Relaxed structures: BaAg2In2

Films of BaAg2In2 with (100) faces were cut to different thicknesses. Each has the bulk's composition, and bare surfaces. The in-plane lattice was held at the bulk's, and all atoms relaxed.

BaAg2In2 (P4/nmm), relaxed in PBEsol:
{"group": "P4/nmm", "origin": 2, "cell": {"a": 4.773, "c": 11.4}, "sites": [["Ag", "2a", 0.25, 0.75, 0], ["Ag", "2c", 0.25, 0.25, 0.366], ["Ba", "2c", 0.25, 0.25, 0.7528], ["In", "2b", 0.25, 0.75, 0.5], ["In", "2c", 0.25, 0.25, 0.123]]}

The (100) surface of BaAg2In2 (P4/nmm), 4.8 Å film, relaxed in r2SCAN (doubtful: the cells may differ in a second way, such as a distortion that only some of them made, so their differences needn't come from the stated change):
10
Lattice="4.8406 0 0 0 11.526 0 0 0 15.3858" pbc="T T F"
In 0 1.565 6.349
In 2.42 5.875 6.323
Ba 0 8.6 6.515
Ag 0 4.341 6.599
Ag 2.42 0.229 6.865
Ag 0 11.297 8.521
Ag 2.42 7.185 8.786
Ba 2.42 2.926 8.871
In 2.42 9.961 9.036
In 0 5.651 9.062

The (100) surface of BaAg2In2 (P4/nmm), 4.8 Å film, relaxed in PBEsol (doubtful: the cells may differ in a second way, such as a distortion that only some of them made, so their differences needn't come from the stated change):
10
Lattice="4.773 0 0 0 11.3991 0 0 0 15.3858" pbc="T T F"
In 2.386 5.811 6.304
In 0 1.59 6.386
Ag 0 4.333 6.595
Ba 0 8.494 6.564
Ag 2.386 0.235 6.886
Ag 0 11.164 8.5
Ba 2.386 2.905 8.821
Ag 2.386 7.066 8.79
In 2.386 9.809 9
In 0 5.588 9.082

The (100) surface of BaAg2In2 (P4/nmm), 7.2 Å film, relaxed in r2SCAN (doubtful: the cells may differ in a second way, such as a distortion that only some of them made, so their differences needn't come from the stated change):
15
Lattice="4.8406 0 0 0 11.526 0 0 0 17.7716" pbc="T T F"
In 0 1.354 6.382
Ba 0 8.774 6.479
Ag 2.42 0.053 6.622
In 2.42 5.709 6.635
Ag 0 4.144 6.702
Ba 2.42 2.752 8.886
In 0 5.932 8.886
Ag 2.42 7.392 8.886
In 2.42 10.072 8.886
Ag 0 11.487 8.886
Ag 2.42 0.053 11.15
Ag 0 4.144 11.07
In 2.42 5.709 11.136
Ba 0 8.774 11.292
In 0 1.354 11.389

The (100) surface of BaAg2In2 (P4/nmm), 7.2 Å film, relaxed in PBEsol (doubtful: the cells may differ in a second way, such as a distortion that only some of them made, so their differences needn't come from the stated change):
15
Lattice="4.773 0 0 0 11.3991 0 0 0 17.7716" pbc="T T F"
In 0 1.367 6.401
Ba 0 8.675 6.528
In 2.386 5.628 6.628
Ag 2.386 0.056 6.661
Ag 0 4.111 6.704
Ba 2.386 2.729 8.886
In 0 5.859 8.886
Ag 2.386 7.285 8.886
In 2.386 9.936 8.886
Ag 0 11.364 8.886
Ag 2.386 0.056 11.111
Ag 0 4.111 11.068
In 2.386 5.628 11.144
Ba 0 8.675 11.244
In 0 1.367 11.371

The (100) surface of BaAg2In2 (P4/nmm), 9.5 Å film, relaxed in r2SCAN (doubtful: the cells may differ in a second way, such as a distortion that only some of them made, so their differences needn't come from the stated change):
20
Lattice="4.8406 0 0 0 11.526 0 0 0 20.1574" pbc="T T F"
In 0 1.5 6.089
Ag 0 4.288 6.626
In 2.42 5.844 6.619
Ba 0 8.774 6.612
Ag 2.42 0.138 6.676
Ag 0 0.045 8.503
Ba 2.42 2.812 8.723
In 0 5.899 8.989
Ag 2.42 7.476 8.973
In 2.42 10.27 9.127
In 0 1.256 11.03
Ag 0 4.05 11.185
In 2.42 5.627 11.168
Ba 0 8.714 11.435
Ag 2.42 11.481 11.655
Ba 2.42 2.752 13.545
In 0 5.682 13.538
Ag 2.42 7.238 13.531
Ag 0 11.388 13.482
In 2.42 10.026 14.068

The (100) surface of BaAg2In2 (P4/nmm), 9.5 Å film, relaxed in PBEsol (doubtful: the cells may differ in a second way, such as a distortion that only some of them made, so their differences needn't come from the stated change):
20
Lattice="4.773 0 0 0 11.3991 0 0 0 20.1574" pbc="T T F"
In 0 1.562 6.143
Ag 0 4.305 6.625
In 2.386 5.818 6.632
Ag 2.386 0.165 6.727
Ba 0 8.677 6.686
Ag 0 0.049 8.483
Ba 2.386 2.806 8.724
In 0 5.836 8.997
Ag 2.386 7.405 8.994
In 2.386 10.164 9.168
In 0 1.235 10.989
Ag 0 3.995 11.164
In 2.386 5.563 11.16
Ba 0 8.593 11.433
Ag 2.386 11.35 11.674
Ag 0 11.234 13.43
Ba 2.386 2.722 13.471
In 0 5.581 13.525
Ag 2.386 7.094 13.533
In 2.386 9.838 14.015
